Relaxed structures: Mn5BGe3

One point defect at a time was put into Mn5BGe3: B-on-Mn antisite (8-fold site); H interstitial. The perfect cell has 36 atoms. Its lattice was held, and the atoms relaxed.

Mn5BGe3 (P63/mcm), spin-polarized, relaxed in r2SCAN:
{"group": "P6_3/mcm", "cell": {"a": 7.197, "c": 4.966}, "sites": [["B", "2b", 0, 0, 0], ["Ge", "6g", 0, 0.4021, 0.75], ["Mn", "4d", "1/3", "2/3", 0], ["Mn", "6g", 0, 0.2383, 0.25]]}

Mn5BGe3 (P63/mcm), spin-polarized, relaxed in PBEsol:
{"group": "P6_3/mcm", "cell": {"a": 7.021, "c": 4.892}, "sites": [["B", "2b", 0, 0, 0], ["Ge", "6g", 0, 0.4008, 0.75], ["Mn", "4d", "1/3", "2/3", 0], ["Mn", "6g", 0, 0.2396, 0.25]]}

A neutral B-on-Mn antisite (8-fold site) in Mn5BGe3 (P63/mcm), 36-atom cell, spin-polarized, relaxed in r2SCAN:
{"group": "P312", "cell": {"a": 7.197, "c": 9.932}, "sites": [["B", "1a", 0, 0, 0], ["B", "1b", 0, 0, 0.5], ["B", "1c", "1/3", "2/3", 0], ["B", "2g", 0, 0, 0.2661], ["Ge", "6l", 0.0062, 0.4051, 0.3703], ["Ge", "6l", 0.4062, 0.0064, 0.8771], ["Mn", "1d", "1/3", "2/3", 0.5], ["Mn", "1e", "2/3", "1/3", 0], ["Mn", "1f", "2/3", "1/3", 0.5], ["Mn", "2h", "1/3", "2/3", 0.2112], ["Mn", "2i", "2/3", "1/3", 0.2517], ["Mn", "6l", 0.2293, 0.0009, 0.1327], ["Mn", "6l", 0.2466, 0.0037, 0.6187]]}

A neutral B-on-Mn antisite (8-fold site) in Mn5BGe3 (P63/mcm), 36-atom cell, spin-polarized, relaxed in PBEsol:
{"group": "P312", "cell": {"a": 7.021, "c": 9.784}, "sites": [["B", "1a", 0, 0, 0], ["B", "1b", 0, 0, 0.5], ["B", "1c", "1/3", "2/3", 0], ["B", "2g", 0, 0, 0.2565], ["Ge", "6l", 0.0082, 0.4067, 0.37], ["Ge", "6l", 0.4032, 0.0066, 0.8772], ["Mn", "1d", "1/3", "2/3", 0.5], ["Mn", "1e", "2/3", "1/3", 0], ["Mn", "1f", "2/3", "1/3", 0.5], ["Mn", "2h", "1/3", "2/3", 0.2102], ["Mn", "2i", "2/3", "1/3", 0.2536], ["Mn", "6l", 0.2349, 0.0006, 0.1284], ["Mn", "6l", 0.2439, 0.004, 0.6223]]}

A neutral H interstitial in Mn5BGe3 (P63/mcm), 36-atom cell, spin-polarized, relaxed in r2SCAN:
37
Lattice="7.197 0 0 -3.5985 6.2327 0 0 0 9.9315" pbc="T T T"
Mn 3.613 2.069 -0.001
Ge -2.061 3.717 1.112
Mn -0.85 1.473 1.24
Ge 1.451 2.505 1.241
Mn 2.772 4.754 1.213
Mn -1.882 6.23 1.234
Ge 0.714 6.231 1.248
B 0 -0.001 2.483
Mn 3.598 2.091 2.483
H 3.598 3.796 2.483
Mn 0 4.154 2.483
Mn 0.85 1.473 3.726
Ge 5.746 2.505 3.725
Ge -0.714 6.231 3.717
Mn 1.882 6.23 3.732
Mn 4.425 4.754 3.753
Ge 2.061 3.717 3.854
B 7.185 0.008 4.994
Mn 3.584 2.069 4.967
Mn -0.064 4.167 4.981
Mn 1.715 0.005 6.211
Ge 4.295 0.002 6.211
Mn 6.323 1.495 6.208
Ge 1.429 2.504 6.227
Ge 5.026 3.728 6.218
Mn 2.727 4.749 6.23
B 0 0.012 7.449
Mn 3.598 2.081 7.449
Mn 0 4.161 7.449
Ge 2.902 0.002 8.686
Mn 5.482 0.005 8.686
Mn 0.874 1.495 8.689
Ge -1.429 2.504 8.67
Ge 2.171 3.728 8.679
Mn -2.727 4.749 8.667
B 0.012 0.008 9.903
Mn 0.064 4.167 9.916

A neutral H interstitial in Mn5BGe3 (P63/mcm), 36-atom cell, spin-polarized, relaxed in PBEsol:
37
Lattice="7.021 0 0 -3.5105 6.0803 0 0 0 9.7837" pbc="T T T"
Ge -2.022 3.63 1.098
Mn -0.828 1.447 1.212
Ge 1.418 2.438 1.226
Mn 2.722 4.638 1.173
Mn -1.827 6.069 1.218
Ge 0.713 6.074 1.233
B 0 0.004 2.446
Mn 3.51 2.035 2.446
H 3.51 3.745 2.446
Mn 0 4.046 2.446
Mn 0.828 1.447 3.679
Ge 5.603 2.438 3.666
Mn 4.299 4.638 3.719
Ge -0.713 6.074 3.659
Mn 1.827 6.069 3.674
Ge 2.022 3.63 3.794
B 7.001 0.008 4.932
Mn 3.494 2.013 4.897
Mn -0.065 4.063 4.909
Mn 1.684 0.005 6.125
Mn 6.16 1.469 6.117
Ge 1.389 2.432 6.135
Ge 4.893 3.645 6.121
Ge 0.687 6.079 6.113
Mn 2.647 4.624 6.157
B 0 0.017 7.338
Mn 3.51 2.024 7.338
Mn 0 4.055 7.338
Ge -1.389 2.432 8.541
Mn -2.647 4.624 8.519
Mn 5.337 0.005 8.551
Mn 0.861 1.469 8.559
Ge 2.128 3.645 8.555
Ge -0.687 6.079 8.563
B 0.02 0.008 9.744
Mn 3.527 2.013 9.779
Mn 0.065 4.063 9.766
